Relaxed point defects in ErCu3S3 (R-3)

Each is one defect in a periodic cell, named by the atoms that it adds and removes. Nearby atoms may have rearranged, and its site needn't be the most stable one. Unless it was free, the lattice is the bulk crystal's, which may come from another functional.

One S vacancy (Cu24Er8S23, charge +2), relaxed in r2SCAN:
55
Lattice="-6.6337 -3.83 6.3119 0 7.66 6.3119 -6.6337 3.83 -6.3119" pbc="T T T"
Er -6.548 3.698 -3.056
S -8.842 3.831 -1.653
S -5.561 5.739 -1.616
S -5.537 1.895 -1.55
Cu -7.766 5.705 -0.888
Cu -7.752 1.901 -0.818
Cu -4.519 3.842 -0.82
Cu -11.673 1.916 0.634
Cu -2.471 4.319 0.637
Cu -8.822 -0.018 0.831
Cu -5.565 1.912 0.832
Cu -8.851 3.847 0.812
Cu -5.511 5.739 0.825
Cu -8.825 7.65 0.836
Cu -5.517 9.567 0.798
S -7.737 5.754 1.543
S -11.066 0.004 1.608
S -4.423 0.085 1.627
S -7.768 1.926 1.567
S -4.413 3.822 1.611
S -11.05 3.86 1.588
S -4.425 7.648 1.583
S -7.665 9.56 1.61
Er -6.657 0.025 3.124
Er -9.964 1.95 3.163
Er -9.922 5.76 3.164
Er -3.316 5.772 3.175
Er -6.624 7.592 3.152
Er -3.456 1.961 3.293
S -2.212 3.827 4.711
S -12.136 5.735 4.721
S -5.514 5.718 4.748
S -8.826 7.647 4.737
S -5.577 -1.885 4.765
S -8.85 0.028 4.757
S -5.539 1.939 4.767
S -8.87 3.855 4.755
S -2.208 7.651 4.813
Cu -7.785 -1.89 5.169
Cu -7.714 1.99 5.428
Cu -1.06 5.686 5.427
Cu -4.393 0.092 5.496
Cu -11.057 3.803 5.492
Cu -7.72 5.758 5.492
Cu -11.012 7.576 5.481
Cu -4.506 7.613 5.501
Cu -4.361 3.844 5.582
Cu -2.503 7.12 7.02
Cu -5.512 1.967 7.186
Cu -8.832 3.804 7.174
Cu -5.524 5.778 7.15
S -7.707 1.927 7.926
S -4.405 3.857 7.925
S -7.709 5.741 7.91
Er -6.597 3.816 9.48

One S vacancy (Cu24Er8S23, charge -2), loosely relaxed in r2SCAN:
55
Lattice="-6.6337 -3.83 6.3119 0 7.66 6.3119 -6.6337 3.83 -6.3119" pbc="T T T"
Er -6.718 3.771 -3.129
S -5.541 1.878 -1.592
S -5.56 5.705 -1.574
S -8.875 3.784 -1.494
Cu -7.726 1.871 -0.84
Cu -4.387 3.834 -0.838
Cu -7.768 5.692 -0.784
Cu -8.96 -0.023 0.821
Cu -5.563 1.926 0.829
Cu -8.99 3.795 0.84
Cu -8.817 7.563 0.834
Cu -5.514 9.612 0.83
Cu -1.795 3.49 0.885
Cu -5.444 5.672 0.877
Cu -1.614 1.044 1.28
S -4.424 0.055 1.52
S -11.238 0.2 1.478
S -4.197 3.776 1.499
S -7.812 1.888 1.551
S -11.148 3.822 1.608
S -7.721 5.661 1.6
S -4.422 7.635 1.571
S -7.699 9.482 1.558
Er -6.623 0.005 3.063
Er -9.992 1.891 3.143
Er -9.967 5.729 3.126
Er -6.618 7.652 3.148
Er -3.277 1.831 3.187
Er -3.266 5.736 3.164
S -5.533 -1.913 4.602
S -8.85 -0.004 4.582
S -5.552 1.892 4.681
S -8.876 3.817 4.705
S -2.203 3.798 4.72
S -5.491 5.708 4.699
S -12.136 5.752 4.71
S -8.846 7.616 4.71
S -2.157 7.636 4.768
Cu -7.667 -1.867 5.417
Cu -4.526 -0.005 5.482
Cu -7.813 1.828 5.483
Cu -11.071 3.802 5.482
Cu -4.412 3.797 5.456
Cu -7.711 5.755 5.468
Cu -1.079 5.76 5.504
Cu -4.375 7.582 5.483
Cu -11.084 7.689 5.467
Cu -5.547 1.932 7.074
Cu -8.857 3.748 7.092
Cu -5.512 5.783 7.128
Cu -6.187 -1.543 7.351
S -4.432 3.808 7.85
S -7.743 5.719 7.828
S -7.747 1.876 7.869
Er -6.662 3.829 9.454

One S vacancy (Cu24Er8S23, charge +1, atomic moments summing to 0.6 μB), relaxed in r2SCAN:
55
Lattice="-6.6337 -3.83 6.3119 0 7.66 6.3119 -6.6337 3.83 -6.3119" pbc="T T T"
Er -6.61 3.771 -3.139
S -5.557 1.927 -1.586
S -8.831 3.828 -1.611
S -5.554 5.737 -1.618
Cu -7.765 5.73 -0.864
Cu -7.748 1.89 -0.823
Cu -4.482 3.855 -0.844
Cu -12.001 1.877 0.702
Cu -2.345 4.06 0.678
Cu -8.828 -0.023 0.824
Cu -2.123 0.1 0.848
Cu -5.557 1.903 0.831
Cu -8.859 3.834 0.813
Cu -5.516 5.724 0.822
Cu -8.864 7.653 0.822
Cu -5.54 9.567 0.81
S -11.079 0.007 1.579
S -4.38 0.043 1.571
S -7.764 1.902 1.572
S -11.067 3.805 1.576
S -4.387 3.808 1.587
S -7.752 5.758 1.555
S -4.44 7.639 1.574
S -7.731 9.59 1.565
Er -6.628 -0.004 3.135
Er -9.952 5.74 3.149
Er -6.639 7.641 3.145
Er -9.96 1.91 3.157
Er -3.376 1.907 3.201
Er -3.31 5.754 3.166
S -8.821 -0.036 4.744
S -5.514 1.9 4.727
S -8.862 3.836 4.732
S -2.223 3.83 4.703
S -12.151 5.732 4.717
S -5.499 5.761 4.736
S -8.844 7.632 4.726
S -5.599 -1.909 4.764
S -2.193 7.675 4.79
Cu -7.745 1.934 5.435
Cu -11.055 7.61 5.449
Cu -4.39 0.016 5.48
Cu -11.06 3.804 5.487
Cu -4.408 3.826 5.512
Cu -7.709 5.756 5.486
Cu -1.092 5.757 5.48
Cu -4.439 7.677 5.488
Cu -7.736 -1.934 5.673
Cu -5.511 1.918 7.143
Cu -8.863 3.818 7.141
Cu -5.513 5.778 7.143
S -7.726 1.918 7.892
S -4.437 3.825 7.898
S -7.707 5.731 7.893
Er -6.637 3.813 9.48

One S vacancy (Cu24Er8S23, charge -1, atomic moments summing to 0.7 μB), relaxed in r2SCAN:
55
Lattice="-6.6337 -3.83 6.3119 0 7.66 6.3119 -6.6337 3.83 -6.3119" pbc="T T T"
Er -6.688 3.79 -3.119
S -5.536 1.907 -1.6
S -5.541 5.72 -1.579
S -8.859 3.824 -1.507
Cu -7.734 1.885 -0.836
Cu -4.385 3.839 -0.835
Cu -7.754 5.756 -0.821
Cu -8.932 -0.014 0.807
Cu -5.552 1.909 0.827
Cu -8.96 3.807 0.836
Cu -5.515 9.605 0.825
Cu -5.442 5.681 0.859
Cu -8.815 7.628 0.857
Cu -1.809 3.359 1.015
Cu -1.789 0.837 1.128
S -4.367 0.052 1.524
S -11.219 0.181 1.492
S -7.785 1.894 1.547
S -4.209 3.774 1.51
S -11.145 3.785 1.587
S -7.723 5.703 1.579
S -4.42 7.647 1.564
S -7.708 9.567 1.556
Er -6.609 0.003 3.083
Er -9.973 1.892 3.142
Er -9.969 5.726 3.121
Er -6.624 7.675 3.131
Er -3.309 1.87 3.208
Er -3.285 5.742 3.153
S -8.837 -0.005 4.622
S -5.546 -1.908 4.656
S -5.555 1.903 4.696
S -8.86 3.829 4.699
S -2.214 3.837 4.731
S -5.504 5.74 4.694
S -12.136 5.752 4.71
S -8.849 7.63 4.698
S -2.167 7.649 4.747
Cu -7.716 -1.866 5.397
Cu -4.5 -0.005 5.5
Cu -7.815 1.836 5.486
Cu -11.052 3.812 5.477
Cu -4.422 3.81 5.47
Cu -7.721 5.764 5.463
Cu -1.075 5.78 5.497
Cu -4.39 7.626 5.468
Cu -11.082 7.679 5.459
Cu -5.522 1.907 7.113
Cu -8.841 3.736 7.092
Cu -5.508 5.788 7.123
Cu -6.223 -1.764 7.364
S -7.733 5.724 7.837
S -7.739 1.846 7.865
S -4.432 3.809 7.857
Er -6.647 3.821 9.447

One Er vacancy (Cu24Er7S24, charge -3), loosely relaxed in r2SCAN:
55
Lattice="-6.6337 -3.83 6.3119 0 7.66 6.3119 -6.6337 3.83 -6.3119" pbc="T T T"
S -5.517 1.93 -1.564
S -8.834 3.832 -1.542
S -5.533 5.741 -1.546
Cu -7.692 1.939 -0.872
Cu -4.429 3.849 -0.849
Cu -7.743 5.737 -0.837
Cu -2.192 -0.021 0.849
Cu -8.89 0.06 0.808
Cu -5.568 1.869 0.799
Cu -2.26 3.76 0.824
Cu -8.845 3.865 0.825
Cu -5.491 5.715 0.817
Cu -8.752 7.646 0.82
Cu -12.19 1.889 0.85
Cu -5.545 9.586 0.864
S -11.056 0.005 1.544
S -1.128 1.905 1.54
S -7.729 9.558 1.548
S -4.421 -0.009 1.598
S -7.776 1.912 1.612
S -11.058 3.816 1.597
S -4.41 3.786 1.62
S -7.712 5.761 1.625
S -4.429 7.656 1.597
Er -6.646 0.028 3.142
Er -9.923 5.743 3.14
Er -3.335 5.722 3.134
Er -10.083 1.841 3.156
Er -3.198 1.832 3.158
Er -6.625 7.801 3.16
S -5.576 -1.902 4.702
S -8.83 0.029 4.72
S -5.51 1.896 4.722
S -8.872 3.843 4.715
S -2.212 3.827 4.705
S -12.112 5.779 4.707
S -5.51 5.77 4.72
S -2.198 7.605 4.701
S -8.825 7.652 4.715
Cu -4.38 3.84 5.444
Cu -7.759 -1.951 5.498
Cu -4.382 0 5.481
Cu -7.746 1.933 5.475
Cu -11.074 3.797 5.479
Cu -7.733 5.762 5.473
Cu -1.059 5.751 5.5
Cu -11.077 7.693 5.501
Cu -4.441 7.699 5.476
Cu -5.511 1.885 7.121
Cu -8.879 3.826 7.125
Cu -5.521 5.761 7.119
S -7.75 1.947 7.874
S -4.436 3.798 7.857
S -7.709 5.739 7.879
Er -6.625 3.829 9.473

One Er vacancy (Cu24Er7S24, charge -2, atomic moments summing to 0.9 μB), loosely relaxed in r2SCAN:
55
Lattice="-6.6337 -3.83 6.3119 0 7.66 6.3119 -6.6337 3.83 -6.3119" pbc="T T T"
S -5.524 1.934 -1.567
S -8.839 3.808 -1.538
S -5.547 5.749 -1.541
Cu -7.691 1.93 -0.879
Cu -4.443 3.862 -0.875
Cu -7.752 5.696 -0.869
Cu -8.891 0.083 0.827
Cu -5.568 1.842 0.778
Cu -2.255 3.754 0.824
Cu -8.845 3.858 0.828
Cu -5.504 5.714 0.821
Cu -8.751 7.654 0.822
Cu -5.531 9.599 0.85
Cu -2.196 -0.007 0.865
Cu -12.175 1.883 0.867
S -11.055 0.007 1.544
S -1.117 1.906 1.542
S -7.72 9.569 1.536
S -4.423 -0.015 1.596
S -7.761 1.916 1.612
S -11.05 3.829 1.587
S -4.408 3.782 1.596
S -7.719 5.759 1.606
S -4.426 7.655 1.591
Er -6.642 0.025 3.147
Er -9.916 5.748 3.141
Er -3.335 5.715 3.137
Er -3.208 1.842 3.157
Er -10.073 1.862 3.166
Er -6.63 7.786 3.151
S -5.573 -1.893 4.72
S -8.831 0.026 4.729
S -5.512 1.894 4.724
S -2.215 3.824 4.712
S -8.867 3.852 4.719
S -12.112 5.771 4.71
S -5.505 5.758 4.719
S -8.83 7.646 4.73
S -2.213 7.609 4.712
Cu -7.752 -1.948 5.498
Cu -4.385 0.006 5.485
Cu -7.748 1.935 5.47
Cu -11.066 3.794 5.483
Cu -4.386 3.829 5.452
Cu -7.718 5.762 5.478
Cu -1.06 5.754 5.494
Cu -11.072 7.691 5.496
Cu -4.45 7.694 5.478
Cu -5.522 1.894 7.127
Cu -8.874 3.832 7.128
Cu -5.52 5.757 7.129
S -7.757 1.949 7.872
S -4.431 3.8 7.864
S -7.709 5.746 7.877
Er -6.633 3.831 9.472

One Cu vacancy (Cu23Er8S24, charge -1), loosely relaxed in r2SCAN:
55
Lattice="-6.6337 -3.83 6.3119 0 7.66 6.3119 -6.6337 3.83 -6.3119" pbc="T T T"
Er -6.625 3.823 -3.173
S -5.546 1.936 -1.575
S -8.819 3.853 -1.577
S -5.536 5.723 -1.581
Cu -7.742 1.893 -0.824
Cu -4.396 3.846 -0.826
Cu -7.76 5.769 -0.819
Cu -8.784 -0.044 0.768
Cu -2.194 -0.023 0.825
Cu -12.18 1.905 0.832
Cu -5.552 1.901 0.829
Cu -8.842 3.849 0.833
Cu -2.206 3.855 0.829
Cu -5.509 5.734 0.823
Cu -8.869 7.648 0.831
Cu -5.52 9.595 0.826
S -11.051 0.025 1.579
S -4.428 0.009 1.578
S -7.761 1.909 1.583
S -1.128 1.904 1.587
S -11.026 3.821 1.592
S -4.399 3.819 1.582
S -7.738 5.765 1.589
S -4.438 7.647 1.578
S -7.712 9.555 1.585
Er -6.657 -0.028 3.113
Er -9.941 1.924 3.181
Er -3.328 1.912 3.169
Er -9.929 5.761 3.208
Er -3.324 5.765 3.161
Er -6.652 7.634 3.226
S -5.554 -1.896 4.736
S -8.823 0.01 4.735
S -5.531 1.882 4.728
S -8.872 3.841 4.712
S -2.23 3.845 4.728
S -12.147 5.761 4.726
S -5.493 5.762 4.716
S -8.861 7.668 4.733
S -2.202 7.651 4.735
Cu -7.736 -1.92 5.5
Cu -4.394 0.009 5.49
Cu -7.76 1.943 5.486
Cu -11.035 3.819 5.486
Cu -4.432 3.815 5.485
Cu -1.079 5.757 5.484
Cu -11.054 7.666 5.484
Cu -4.453 7.665 5.489
Cu -5.51 1.894 7.143
Cu -8.814 3.852 7.085
Cu -5.581 5.728 7.07
S -7.736 1.939 7.891
S -4.439 3.813 7.892
S -7.71 5.738 7.87
Er -6.637 3.855 9.443

One interstitial S atom (Cu24Er8S25, charge -2), loosely relaxed in r2SCAN:
57
Lattice="-6.6337 -3.83 6.3119 0 7.66 6.3119 -6.6337 3.83 -6.3119" pbc="T T T"
Er -6.746 3.825 -3.146
S -5.565 1.898 -1.629
S -8.891 3.865 -1.621
S -5.599 5.715 -1.569
Cu -7.756 1.948 -0.924
Cu -4.439 3.81 -0.926
Cu -7.812 5.715 -0.817
Cu -5.512 1.963 0.601
Cu -2.185 -0.034 0.826
Cu -12.206 1.909 0.823
Cu -8.88 3.756 0.843
Cu -8.832 7.55 0.827
Cu -5.663 9.474 0.797
Cu -5.457 5.681 0.869
S -8.313 1.532 1.277
S -3.809 4.093 1.288
S -11.279 -0.065 1.601
S -4.368 -0.072 1.583
S -1.169 1.868 1.637
S -7.719 5.678 1.577
S -4.455 7.667 1.605
S -7.798 9.498 1.614
S -11.067 3.765 1.719
S -6.055 2.807 2.596
Er -6.639 0.335 3.027
Er -3.614 2.099 3.093
Er -10.018 1.837 3.175
Er -9.925 5.686 3.183
Er -3.26 5.79 3.155
Er -6.654 7.59 3.156
S -5.55 -1.874 4.737
S -8.774 0.012 4.666
S -2.242 3.849 4.725
S -5.474 5.737 4.74
S -8.844 7.575 4.69
S -8.892 3.799 4.762
S -12.149 5.739 4.751
S -2.19 7.673 4.754
S -5.412 1.747 5.162
Cu -7.697 1.937 5.377
Cu -7.723 -1.905 5.523
Cu -11.082 3.786 5.499
Cu -7.702 5.737 5.499
Cu -1.11 5.755 5.494
Cu -11.083 7.683 5.467
Cu -4.44 7.673 5.513
Cu -4.316 -0.183 5.601
Cu -4.38 3.797 5.572
Cu -8.238 0.091 7.065
Cu -8.874 3.828 7.14
Cu -5.522 5.697 7.133
Cu -9.207 7.157 7.134
Cu -5.42 1.924 7.443
S -7.662 5.712 7.928
S -7.637 2.073 7.977
S -4.361 3.863 8.007
Er -6.581 3.896 9.536

One interstitial S atom (Cu24Er8S25, charge -1, atomic moments summing to 0.8 μB), loosely relaxed in r2SCAN:
57
Lattice="-6.6337 -3.83 6.3119 0 7.66 6.3119 -6.6337 3.83 -6.3119" pbc="T T T"
Er -6.7 3.83 -3.191
S -5.559 1.911 -1.6
S -8.853 3.887 -1.644
S -5.557 5.725 -1.618
Cu -7.748 1.958 -0.965
Cu -4.441 3.816 -0.963
Cu -7.761 5.754 -0.839
Cu -1.854 3.899 0.747
Cu -9.093 -0.353 0.76
Cu -2.191 -0.024 0.825
Cu -12.199 1.892 0.826
Cu -5.643 2.049 0.799
Cu -8.872 3.773 0.826
Cu -5.502 5.716 0.823
Cu -8.817 7.544 0.823
Cu -5.607 9.509 0.802
S -8.11 1.61 1.269
S -4.035 3.97 1.305
S -11.18 -0.042 1.575
S -4.407 0.01 1.551
S -1.163 1.884 1.604
S -7.719 5.667 1.566
S -4.448 7.659 1.584
S -7.769 9.513 1.578
S -11.05 3.763 1.663
S -6.088 2.753 2.964
Er -6.597 0.198 3.111
Er -9.972 1.862 3.147
Er -3.303 5.768 3.133
Er -6.628 7.608 3.148
Er -3.562 2.027 3.167
Er -9.918 5.686 3.176
S -5.569 -1.921 4.724
S -8.787 -0.006 4.651
S -2.241 3.852 4.712
S -12.155 5.726 4.726
S -5.484 5.751 4.745
S -8.846 7.602 4.66
S -2.216 7.654 4.729
S -8.883 3.806 4.765
S -5.365 1.7 5.256
Cu -7.692 1.908 5.379
Cu -11.074 7.627 5.442
Cu -7.74 -1.928 5.505
Cu -4.295 -0.261 5.543
Cu -11.069 3.797 5.489
Cu -7.708 5.755 5.486
Cu -1.102 5.764 5.472
Cu -4.445 7.684 5.496
Cu -4.369 3.837 5.607
Cu -8.865 3.824 7.144
Cu -5.524 5.75 7.154
Cu -5.46 1.923 7.515
S -7.701 2.007 7.942
S -7.685 5.717 7.911
S -4.371 3.872 8.001
Er -6.626 3.869 9.505

One interstitial Cu atom (Cu25Er8S24, charge +1), loosely relaxed in r2SCAN:
57
Lattice="-6.6337 -3.83 6.3119 0 7.66 6.3119 -6.6337 3.83 -6.3119" pbc="T T T"
Er -6.625 3.834 -3.188
S -5.51 1.952 -1.608
S -8.827 3.819 -1.618
S -5.564 5.77 -1.623
Cu -7.699 1.906 -0.876
Cu -4.44 3.936 -0.825
Cu -7.775 5.705 -0.785
Cu -8.868 -0.088 0.731
Cu -5.435 1.761 0.699
Cu -9.059 3.726 0.674
Cu -5.44 5.895 0.697
Cu -2.183 -0.029 0.822
Cu -12.195 1.904 0.82
Cu -2.187 3.786 0.754
Cu -8.882 7.687 0.778
Cu -5.522 9.6 0.82
Cu -6.651 3.83 1.468
S -11.053 0.032 1.559
S -4.399 -0.029 1.59
S -7.788 1.858 1.561
S -1.139 1.891 1.565
S -11.105 3.832 1.584
S -4.375 3.818 1.585
S -7.76 5.796 1.598
S -4.406 7.686 1.591
S -7.701 9.546 1.57
Er -6.629 -0.022 3.145
Er -9.984 5.755 3.144
Er -9.979 1.937 3.163
Er -3.303 1.893 3.162
Er -3.282 5.769 3.158
Er -6.602 7.684 3.169
S -5.559 -1.902 4.718
S -8.834 0.028 4.703
S -5.54 1.915 4.682
S -2.204 3.831 4.702
S -8.857 3.863 4.696
S -5.497 5.747 4.698
S -12.141 5.773 4.728
S -2.187 7.638 4.729
S -8.839 7.66 4.687
Cu -4.466 0.034 5.429
Cu -4.377 3.827 5.437
Cu -7.736 -1.924 5.465
Cu -7.758 1.937 5.478
Cu -11.014 3.9 5.482
Cu -7.728 5.771 5.453
Cu -1.076 5.751 5.481
Cu -4.379 7.595 5.486
Cu -11.075 7.688 5.474
Cu -5.561 1.929 7.076
Cu -8.826 3.817 7.104
Cu -5.523 5.709 7.08
S -7.761 1.915 7.871
S -4.44 3.802 7.854
S -7.702 5.738 7.861
Er -6.63 3.824 9.45

S in place of one Er atom (Cu24Er7S25, charge +1), loosely relaxed in r2SCAN:
56
Lattice="-6.6337 -3.83 6.3119 0 7.66 6.3119 -6.6337 3.83 -6.3119" pbc="T T T"
S -6.569 3.778 -3.057
S -5.55 2 -1.647
S -8.775 3.826 -1.615
S -5.573 5.7 -1.613
Cu -7.711 1.86 -0.816
Cu -4.372 3.913 -0.773
Cu -7.8 5.74 -0.804
Cu -5.545 1.913 0.675
Cu -8.861 3.813 0.726
Cu -5.519 5.721 0.723
Cu -8.821 -0.022 0.809
Cu -2.187 -0.004 0.815
Cu -12.178 1.884 0.839
Cu -2.206 3.845 0.827
Cu -8.869 7.639 0.81
Cu -5.542 9.579 0.794
S -4.443 0.064 1.523
S -11.011 3.807 1.541
S -4.475 7.606 1.533
S -11.083 -0.011 1.584
S -7.771 1.885 1.583
S -1.099 1.891 1.606
S -4.399 3.806 1.593
S -7.752 5.763 1.584
S -7.715 9.599 1.588
Er -9.974 1.868 3.15
Er -9.958 5.734 3.138
Er -3.313 5.748 3.142
Er -6.661 7.682 3.133
Er -6.63 -0.007 3.152
Er -3.256 1.908 3.151
S -5.515 -1.909 4.714
S -8.809 -0.01 4.747
S -5.496 1.887 4.721
S -8.885 3.82 4.726
S -2.207 3.877 4.743
S -12.168 5.745 4.709
S -5.503 5.791 4.727
S -8.866 7.626 4.738
S -2.21 7.686 4.703
Cu -4.405 0.002 5.489
Cu -7.749 1.925 5.475
Cu -4.409 3.823 5.465
Cu -11.062 3.855 5.508
Cu -7.712 5.754 5.477
Cu -1.141 5.788 5.538
Cu -11.048 7.635 5.537
Cu -4.394 7.655 5.504
Cu -7.679 -1.907 5.593
Cu -5.52 1.899 7.134
Cu -8.866 3.822 7.139
Cu -5.532 5.746 7.146
S -7.738 1.935 7.886
S -4.445 3.823 7.878
S -7.732 5.729 7.887
Er -6.634 3.834 9.466

S in place of one Er atom (Cu24Er7S25, charge -1), relaxed in r2SCAN:
56
Lattice="-6.6337 -3.83 6.3119 0 7.66 6.3119 -6.6337 3.83 -6.3119" pbc="T T T"
S -6.435 2.513 -2.538
S -5.524 5.767 -1.568
S -8.97 3.909 -1.514
S -4.847 2.04 -1.338
Cu -7.722 5.737 -0.964
Cu -7.929 2.024 -0.85
Cu -4.199 4.182 -0.65
Cu -8.876 7.503 0.708
Cu -8.778 -0.009 0.769
Cu -2.245 -0.003 0.775
Cu -5.66 1.866 0.777
Cu -8.981 3.85 0.829
Cu -5.57 5.827 0.818
Cu -12.206 1.842 0.938
Cu -2.201 3.733 0.884
S -7.912 9.452 1.363
S -4.457 0.01 1.545
S -10.938 0.068 1.495
S -7.775 1.93 1.518
S -1.126 1.852 1.526
Cu -5.719 9.891 1.54
S -11.133 3.814 1.6
S -4.428 3.84 1.631
S -7.778 5.684 1.557
S -4.481 7.732 1.579
Er -6.629 0 3.123
Er -3.238 1.883 3.088
Er -10 5.732 3.133
Er -3.326 5.77 3.097
Er -6.744 7.611 3.065
Er -10.036 1.91 3.199
S -2.206 3.842 4.629
S -5.567 -1.892 4.699
S -8.737 0.104 4.721
S -5.502 1.936 4.669
S -8.871 3.877 4.715
S -5.536 5.729 4.672
S -12.122 5.781 4.706
S -8.866 7.632 4.675
S -2.187 7.639 4.657
Cu -7.689 2.003 5.428
Cu -4.369 3.839 5.413
Cu -7.752 5.778 5.444
Cu -1.04 5.802 5.383
Cu -4.431 7.549 5.386
Cu -7.742 -1.934 5.489
Cu -4.51 0.024 5.493
Cu -11.072 3.815 5.482
Cu -11.097 7.68 5.483
Cu -5.569 1.914 7.079
Cu -8.893 3.831 7.131
Cu -5.521 5.715 7.084
S -7.773 1.942 7.842
S -4.452 3.784 7.825
S -7.701 5.734 7.858
Er -6.61 3.816 9.446

S in place of one Er atom (Cu24Er7S25, charge -3), loosely relaxed in r2SCAN:
56
Lattice="-6.6337 -3.83 6.3119 0 7.66 6.3119 -6.6337 3.83 -6.3119" pbc="T T T"
S -6.932 2.495 -3.928
S -8.86 3.816 -1.472
S -5.537 5.749 -1.537
S -5.46 1.901 -1.431
Cu -4.437 3.87 -0.865
Cu -7.735 5.691 -0.866
Cu -7.638 1.964 -0.759
Cu -2.416 0.327 0.634
Cu -8.683 0.125 0.777
Cu -2.258 3.749 0.833
Cu -5.508 5.709 0.811
Cu -8.879 7.427 0.832
Cu -12.147 1.884 0.892
Cu -5.517 1.896 0.899
Cu -8.903 3.841 0.883
S -8.463 9.598 1.117
Cu -5.147 9.632 1.147
S -10.822 0.133 1.515
S -1.109 1.912 1.563
S -4.398 3.804 1.646
S -4.365 7.585 1.599
S -4.481 0.018 1.659
S -7.709 2 1.696
S -11.084 3.843 1.674
S -7.716 5.726 1.686
Er -3.324 5.694 3.137
Er -6.665 0.054 3.183
Er -3.207 1.811 3.181
Er -10.03 1.909 3.208
Er -9.959 5.763 3.209
Er -6.576 7.76 3.192
S -2.256 7.723 4.582
S -5.548 -1.863 4.726
S -2.198 3.795 4.692
S -8.817 7.709 4.697
S -8.84 0.054 4.752
S -5.526 1.921 4.754
S -8.857 3.884 4.767
S -5.504 5.707 4.766
S -12.153 5.794 4.84
Cu -1.116 5.816 5.257
Cu -4.449 7.624 5.428
Cu -7.701 -1.871 5.506
Cu -4.4 0.058 5.539
Cu -7.755 1.941 5.502
Cu -11.068 3.799 5.491
Cu -4.331 3.804 5.49
Cu -7.753 5.847 5.502
Cu -11.081 7.702 5.501
Cu -5.532 1.873 7.141
Cu -8.757 3.826 7.136
Cu -5.512 5.772 7.141
S -7.744 1.917 7.913
S -4.491 3.763 7.899
S -7.7 5.77 7.901
Er -6.628 3.853 9.503

S in place of one Er atom (Cu24Er7S25, charge -5), loosely relaxed in r2SCAN:
56
Lattice="-6.6337 -3.83 6.3119 0 7.66 6.3119 -6.6337 3.83 -6.3119" pbc="T T T"
S -5.834 3.026 -3.719
Cu -8.01 3.553 -3.611
Cu -4.557 3.504 -1.954
S -8.928 3.811 -1.519
S -5.525 5.719 -1.486
S -5.512 1.64 -1.095
Cu -7.745 5.696 -0.88
Cu -7.692 2.077 -0.767
Cu -8.39 0.063 0.714
Cu -2.466 3.511 0.696
Cu -9.039 7.317 0.686
Cu -5.493 5.707 0.824
S -10.55 0.76 0.877
Cu -8.882 3.832 0.896
Cu -12.396 2.118 0.953
Cu -5.449 1.849 1.156
S -8.386 9.359 1.372
S -1.238 1.834 1.599
S -11.092 3.95 1.624
S -7.717 5.733 1.622
S -4.411 7.581 1.612
S -4.467 3.816 1.67
S -4.48 -0.098 1.777
S -7.689 2.027 1.754
Er -6.605 8.249 2.948
Er -10.114 1.919 3.138
Er -9.89 5.792 3.114
Er -6.734 0.022 3.157
Er -3.351 1.865 3.189
Er -3.425 5.686 3.193
S -8.69 7.684 4.581
S -5.728 -1.861 4.669
S -8.962 -0.038 4.7
S -2.286 3.761 4.681
S -8.877 3.851 4.709
S -12.107 5.804 4.743
S -2.265 7.59 4.704
S -5.654 1.881 4.767
S -5.562 5.677 4.755
Cu -10.928 7.894 4.956
Cu -7.757 5.771 5.421
Cu -4.507 0.008 5.487
Cu -7.944 1.839 5.508
Cu -11.071 3.794 5.49
Cu -4.452 3.796 5.473
Cu -7.809 -2.138 5.615
Cu -4.317 7.394 5.634
Cu -0.863 6.169 5.748
Cu -11.876 6.562 6.828
Cu -5.732 1.897 7.11
Cu -8.887 3.782 7.091
Cu -5.576 5.744 7.185
S -7.87 1.878 7.913
S -4.603 3.73 7.88
S -7.798 5.719 7.882
Er -6.755 3.8 9.472

S in place of one Er atom (Cu24Er7S25, charge -2, atomic moments summing to 0.9 μB), loosely relaxed in r2SCAN:
56
Lattice="-6.6337 -3.83 6.3119 0 7.66 6.3119 -6.6337 3.83 -6.3119" pbc="T T T"
S -6.404 2.447 -2.46
S -5.512 5.766 -1.581
S -9.004 3.932 -1.535
S -4.831 2.039 -1.219
Cu -8.134 1.954 -0.986
Cu -7.719 5.736 -0.951
Cu -4.188 4.207 -0.653
Cu -8.875 7.497 0.704
Cu -8.812 -0.022 0.794
Cu -2.194 -0.022 0.835
Cu -12.206 1.901 0.819
Cu -8.994 3.817 0.8
Cu -5.57 5.831 0.812
Cu -5.566 1.885 0.946
Cu -2.178 3.789 0.875
S -7.89 9.435 1.375
S -10.977 0.081 1.459
S -7.768 1.914 1.463
S -1.123 1.88 1.518
S -7.78 5.666 1.535
S -4.405 -0.018 1.604
S -11.151 3.823 1.585
S -4.484 7.729 1.592
Cu -5.66 9.8 1.636
S -4.412 3.872 1.653
Er -6.639 0.037 3.101
Er -10.049 1.891 3.144
Er -3.22 1.898 3.097
Er -10.003 5.707 3.094
Er -3.314 5.791 3.116
Er -6.766 7.593 3.071
S -5.539 1.973 4.639
S -2.203 3.858 4.623
S -5.567 -1.876 4.666
S -8.742 0.098 4.688
S -8.862 3.866 4.673
S -12.118 5.765 4.683
S -5.515 5.763 4.691
S -8.886 7.566 4.667
S -2.159 7.628 4.667
Cu -7.706 1.989 5.419
Cu -4.368 3.842 5.412
Cu -1.015 5.777 5.407
Cu -7.74 -1.932 5.487
Cu -4.544 0.07 5.475
Cu -11.058 3.821 5.469
Cu -7.714 5.754 5.483
Cu -4.376 7.541 5.474
Cu -11.145 7.676 5.46
Cu -5.576 1.928 7.062
Cu -8.937 3.858 7.073
Cu -5.519 5.757 7.122
S -7.785 1.982 7.824
S -4.457 3.795 7.818
S -7.708 5.733 7.864
Er -6.611 3.82 9.452
